Relaxed surfaces of ThHfN2 (R-3m)

Miller indices refer to the conventional cell with roughly a = 3.3 Å, c = 17.5 Å. A slab's termination, or an adsorbate's site, needn't be the most stable one. Unless it was free, the lattice is the bulk crystal's, which may come from another functional.

A (10-14) slab (4 Hf, 8 N and 4 Th atoms), relaxed in r2SCAN:
16
Lattice="3.3166 0 0 0 7.0365 0 0 0 23.1621" pbc="T T F"
N 0 4.388 7.849
Th 1.658 2.363 7.972
N 0 0.385 8.095
Hf 1.658 5.841 8.121
N 1.658 5.931 10.186
Hf 0 0.449 10.37
Th 0 3.898 10.392
N 1.658 1.904 10.506
N 0 0.443 12.656
Hf 1.658 1.898 12.792
Th 1.658 5.486 12.77
N 0 3.453 12.976
Hf 0 3.543 15.041
N 1.658 1.962 15.067
Th 0 7.021 15.19
N 1.658 4.995 15.313

A (10-14) slab with O added as an adsorbate (8 Hf, 16 N, 1 O and 8 Th atoms), relaxed in r2SCAN with the first 16 atoms held:
33
Lattice="6.6332 0 0 0 7.0365 0 0 0 23.1621" pbc="T T F"
N 0 4.388 6.599
N 3.317 4.388 6.599
Th 1.658 2.363 6.722
Th 4.975 2.363 6.722
N 0 0.385 6.845
N 3.317 0.385 6.845
Hf 1.658 5.841 6.871
Hf 4.975 5.841 6.871
N 1.658 5.931 8.936
N 4.975 5.931 8.936
Hf 0 0.449 9.12
Hf 3.317 0.449 9.12
Th 0 3.898 9.142
Th 3.317 3.898 9.142
N 1.658 1.904 9.256
N 4.975 1.904 9.256
N 0.01 0.441 11.465
N 3.307 0.441 11.465
Hf 1.658 1.912 11.537
Hf 4.975 1.915 11.54
Th 1.658 5.517 11.502
Th 4.975 5.537 11.514
N 0.018 3.484 11.7
N 3.298 3.484 11.7
N 4.975 2.094 13.722
Hf 3.332 3.581 13.751
Hf 6.618 3.581 13.751
N 1.658 2.008 13.855
N 4.975 4.988 13.896
N 1.658 5.099 13.986
Th 3.377 0.07 14.195
Th 6.574 0.069 14.194
O 4.975 0.117 15.65
